Relaxed structures: Immm LiC(011) on Fd-3m Si(110)

5 cells of LiC(011) on 3 of Si(110), with [11-1] along [1-10]; the film is strained by +1.7% and −4.3% in the plane and +2.7% along its normal. The learned potential PET-MAD placed the film on the substrate, for up to three pairs of terminations. DFT then relaxed up to 6 Å on each side of the interface, with the rest of the substrate held and the rest of the film rigid, and the same atoms of each slab alone.

The interface (60 C, 6 H, 60 Li and 72 Si atoms), relaxed in r2SCAN+rVV10:
198
Lattice="3.8403 0 0 0 16.293 0 0 0 57.6" pbc="T T F"
H 0.008 2.223 6.707
H 1.932 4.58 6.707
H 0.008 7.654 6.707
H 1.932 10.011 6.707
H 0.008 13.085 6.707
H 1.932 15.443 6.707
Si 1.927 0.02 7.923
Si 0.008 1.355 7.924
Si 1.927 5.451 7.923
Si 0.008 6.786 7.924
Si 1.927 10.882 7.923
Si 0.008 12.217 7.924
Si 0.006 2.723 9.823
Si 1.927 4.077 9.822
Si 0.006 8.154 9.823
Si 1.927 9.508 9.822
Si 0.006 13.585 9.823
Si 1.927 14.939 9.822
Si 1.922 0.004 11.737
Si 0.004 1.359 11.736
Si 1.922 5.435 11.737
Si 0.004 6.79 11.736
Si 1.922 10.866 11.737
Si 0.004 12.221 11.736
Si 0 2.716 13.65
Si 1.92 4.073 13.65
Si 0 8.146 13.65
Si 1.92 9.504 13.65
Si 0 13.578 13.65
Si 1.92 14.935 13.65
Si 1.92 0 15.57
Si 0 1.358 15.57
Si 1.92 5.431 15.57
Si 0 6.789 15.57
Si 1.92 10.862 15.57
Si 0 12.22 15.57
Si 0 2.716 17.491
Si 1.92 4.073 17.491
Si 0 8.146 17.491
Si 1.92 9.504 17.491
Si 0 13.578 17.491
Si 1.92 14.935 17.491
Si 1.92 0 19.411
Si 0 1.358 19.411
Si 1.92 5.431 19.411
Si 0 6.789 19.411
Si 1.92 10.862 19.411
Si 0 12.22 19.411
Si 0 2.716 21.331
Si 1.92 4.073 21.331
Si 0 8.146 21.331
Si 1.92 9.504 21.331
Si 0 13.578 21.331
Si 1.92 14.935 21.331
Si 1.92 0 23.251
Si 0 1.358 23.251
Si 1.92 5.431 23.251
Si 0 6.789 23.251
Si 1.92 10.862 23.251
Si 0 12.22 23.251
Si 1.921 4.032 25.113
Si 3.832 8.193 25.107
Si 0.003 2.692 25.188
Si 1.912 9.529 25.191
Si 3.838 13.55 25.225
Si 1.92 14.939 25.227
Si 1.91 5.462 26.917
Si 3.83 6.794 26.932
Si 1.94 0.069 27.145
Si 3.829 12.111 27.129
Si 0.015 1.421 27.202
Si 1.904 10.767 27.226
Si 3.827 3.056 28.918
Si 1.906 4.438 28.989
Si 3.744 7.808 29.01
Si 1.832 9.183 29.01
Si 0.065 13.594 28.968
Si 1.98 15.009 29.06
Li 1.714 6.646 30.292
C 3.742 2.591 30.746
C 0.158 12.924 30.694
C 2.071 9.697 30.797
C 1.958 15.702 30.754
Li 1.83 1.557 30.936
Li 2.125 11.821 30.948
Li 3.582 4.991 31.201
Li 0.05 15 31.362
C 3.627 2.611 32.004
C 2.344 9.759 32.015
C 0.186 12.76 31.962
C 1.915 15.876 32.044
C 1.796 5.608 32.203
C 0.984 6.555 32.308
Li 0.413 10.514 32.629
Li 3.04 7.527 32.652
Li 1.648 3.666 32.797
Li 2.072 13.772 32.758
Li 3.778 0.663 32.86
Li 2.34 9.588 34.286
Li 0.099 12.753 34.284
Li 1.726 15.98 34.326
Li 0.926 6.325 34.403
Li 3.307 2.937 34.452
C 0.488 10.567 34.812
C 3.711 0.72 34.927
C 1.404 3.912 34.949
C 2.927 7.392 34.872
C 2.074 13.772 34.854
C 3.006 1.095 35.888
C 0.702 4.354 35.888
C 2.239 7.613 35.888
C 3.775 10.871 35.888
C 1.47 14.13 35.888
Li 1.125 2.163 36.347
Li 2.662 5.421 36.347
Li 0.357 8.68 36.347
Li 1.893 11.939 36.347
Li 3.43 15.197 36.347
Li 2.77 1.248 38.056
Li 0.465 4.506 38.056
Li 2.001 7.765 38.056
Li 3.538 11.024 38.056
Li 1.233 14.282 38.056
C 0.894 2.307 38.518
C 2.43 5.565 38.518
C 0.126 8.824 38.518
C 1.662 12.082 38.518
C 3.199 15.341 38.518
C 0.247 2.559 39.557
C 1.783 5.818 39.557
C 3.319 9.076 39.557
C 1.015 12.335 39.557
C 2.551 15.593 39.557
Li 0.67 0.368 40.016
Li 2.206 3.626 40.016
Li 3.742 6.885 40.016
Li 1.438 10.144 40.016
Li 2.974 13.402 40.016
Li 0.01 2.711 41.725
Li 1.546 5.97 41.725
Li 3.082 9.229 41.725
Li 0.778 12.487 41.725
Li 2.314 15.746 41.725
C 0.439 0.512 42.187
C 1.975 3.77 42.187
C 3.511 7.029 42.187
C 1.207 10.287 42.187
C 2.743 13.546 42.187
C 3.632 0.764 43.226
C 1.327 4.022 43.226
C 2.863 7.281 43.226
C 0.559 10.54 43.226
C 2.095 13.798 43.226
Li 1.75 1.831 43.685
Li 3.287 5.09 43.685
Li 0.982 8.349 43.685
Li 2.519 11.607 43.685
Li 0.214 14.866 43.685
Li 3.394 0.916 45.394
Li 1.09 4.175 45.394
Li 2.626 7.434 45.394
Li 0.322 10.692 45.394
Li 1.858 13.951 45.394
C 1.519 1.975 45.856
C 3.055 5.234 45.856
C 0.751 8.492 45.856
C 2.287 11.751 45.856
C 3.824 15.01 45.856
C 0.851 2.331 46.847
C 2.387 5.589 46.847
C 0.083 8.848 46.847
C 1.619 12.107 46.847
C 3.155 15.365 46.847
Li 1.29 0.088 47.341
Li 2.826 3.346 47.341
Li 0.522 6.605 47.341
Li 2.058 9.864 47.341
Li 3.594 13.122 47.341
Li 0.651 2.435 49.038
Li 2.188 5.694 49.038
Li 3.724 8.953 49.038
Li 1.419 12.211 49.038
Li 2.956 15.47 49.038
C 1.104 0.173 49.537
C 2.64 3.432 49.537
C 0.336 6.69 49.537
C 1.872 9.949 49.537
C 3.408 13.208 49.537
C 0.39 0.591 50.471
C 1.926 3.85 50.471
C 3.462 7.108 50.471
C 1.158 10.367 50.471
C 2.694 13.626 50.471
Li 2.405 1.557 50.869
Li 0.101 4.816 50.869
Li 1.637 8.074 50.869
Li 3.173 11.333 50.869
Li 0.869 14.592 50.869

The strained slab of Immm LiC(011) alone (60 C and 60 Li atoms), relaxed in r2SCAN+rVV10:
120
Lattice="3.8403 0 0 0 16.293 0 0 0 33.6" pbc="T T F"
Li 2.094 1.465 6.809
Li 3.63 4.723 6.809
Li 1.326 7.982 6.809
Li 2.862 11.24 6.809
Li 0.558 14.499 6.809
C 0.278 2.431 7.22
C 1.814 5.69 7.22
C 3.35 8.948 7.22
C 1.046 12.207 7.22
C 2.582 15.466 7.22
C 3.394 2.858 8.145
C 1.09 6.116 8.145
C 2.626 9.375 8.145
C 0.322 12.633 8.145
C 1.858 15.892 8.145
Li 0.021 0.592 8.646
Li 1.557 3.85 8.647
Li 3.093 7.109 8.646
Li 0.789 10.367 8.646
Li 2.325 13.626 8.646
Li 3.205 2.965 10.337
Li 0.901 6.224 10.337
Li 2.437 9.482 10.337
Li 0.133 12.741 10.337
Li 1.669 16 10.337
C 3.655 0.717 10.824
C 1.351 3.976 10.824
C 2.887 7.235 10.824
C 0.583 10.493 10.824
C 2.119 13.752 10.824
C 2.991 1.083 11.817
C 0.687 4.342 11.817
C 2.223 7.601 11.817
C 3.76 10.859 11.817
C 1.455 14.118 11.817
Li 1.11 2.151 12.276
Li 2.647 5.41 12.276
Li 0.342 8.668 12.276
Li 1.878 11.927 12.276
Li 3.415 15.185 12.276
Li 2.754 1.236 13.985
Li 0.45 4.494 13.985
Li 1.986 7.753 13.985
Li 3.522 11.011 13.985
Li 1.218 14.27 13.985
C 0.879 2.295 14.447
C 2.415 5.553 14.447
C 0.111 8.812 14.447
C 1.647 12.07 14.447
C 3.183 15.329 14.447
C 0.232 2.547 15.486
C 1.768 5.806 15.486
C 3.304 9.064 15.486
C 1 12.323 15.486
C 2.536 15.581 15.486
Li 0.655 0.356 15.945
Li 2.191 3.614 15.945
Li 3.727 6.873 15.945
Li 1.423 10.132 15.945
Li 2.959 13.39 15.945
Li 3.835 2.699 17.654
Li 1.531 5.958 17.654
Li 3.067 9.216 17.654
Li 0.763 12.475 17.654
Li 2.299 15.734 17.654
C 0.424 0.5 18.116
C 1.96 3.758 18.116
C 3.496 7.017 18.116
C 1.192 10.275 18.116
C 2.728 13.534 18.116
C 3.616 0.752 19.155
C 1.312 4.011 19.155
C 2.848 7.269 19.155
C 0.544 10.528 19.155
C 2.08 13.786 19.155
Li 1.735 1.819 19.614
Li 3.272 5.078 19.614
Li 0.967 8.337 19.614
Li 2.503 11.595 19.614
Li 0.199 14.854 19.614
Li 3.379 0.904 21.323
Li 1.075 4.163 21.323
Li 2.611 7.421 21.323
Li 0.307 10.68 21.323
Li 1.843 13.939 21.323
C 1.504 1.963 21.785
C 3.04 5.222 21.785
C 0.736 8.48 21.785
C 2.272 11.739 21.785
C 3.808 14.998 21.785
C 0.836 2.319 22.776
C 2.372 5.577 22.776
C 0.068 8.836 22.776
C 1.604 12.095 22.776
C 3.14 15.353 22.776
Li 1.275 0.076 23.269
Li 2.811 3.334 23.269
Li 0.507 6.593 23.269
Li 2.043 9.852 23.269
Li 3.579 13.11 23.269
Li 0.636 2.423 24.967
Li 2.172 5.682 24.967
Li 3.708 8.941 24.967
Li 1.404 12.199 24.967
Li 2.941 15.458 24.967
C 1.089 0.161 25.465
C 2.625 3.42 25.465
C 0.321 6.678 25.465
C 1.857 9.937 25.465
C 3.393 13.196 25.465
C 0.375 0.579 26.399
C 1.911 3.838 26.399
C 3.447 7.096 26.399
C 1.143 10.355 26.399
C 2.679 13.614 26.399
Li 2.39 1.545 26.798
Li 0.085 4.804 26.798
Li 1.621 8.062 26.798
Li 3.158 11.321 26.798
Li 0.854 14.58 26.798
